Relaxed structures: CdAlSbS

In CdAlSbS, every Sb atom was replaced by P, As or Bi. Each began in the structure of CdAlSbS, and the atoms and the lattice relaxed within its symmetry.

CdAlAsS (R3m), held on the lattice of CdAlSbS, relaxed in r2SCAN (VASP):
{"group": "R3m", "cell": {"a": 4.287, "c": 20.651}, "sites": [["Al", "3a", 0, 0, 0.493], ["As", "3a", 0, 0, 0.8638], ["Cd", "3a", 0, 0, 0.9946], ["S", "3a", 0, 0, 0.3798]]}

CdAlAsS (R3m), held on the lattice of CdAlSbS, relaxed in PBEsol (Quantum ESPRESSO):
{"group": "R3m", "cell": {"a": 4.259, "c": 20.485}, "sites": [["Al", "3a", 0, 0, 0.4931], ["As", "3a", 0, 0, 0.8643], ["Cd", "3a", 0, 0, 0.9952], ["S", "3a", 0, 0, 0.3786]]}

CdAlAsS (R3m), held on the lattice of CdAlSbS, relaxed in LDA (GPAW):
{"group": "R3m", "cell": {"a": 4.208, "c": 20.25}, "sites": [["Al", "3a", 0, 0, 0.4933], ["As", "3a", 0, 0, 0.8647], ["Cd", "3a", 0, 0, 0.9952], ["S", "3a", 0, 0, 0.3779]]}
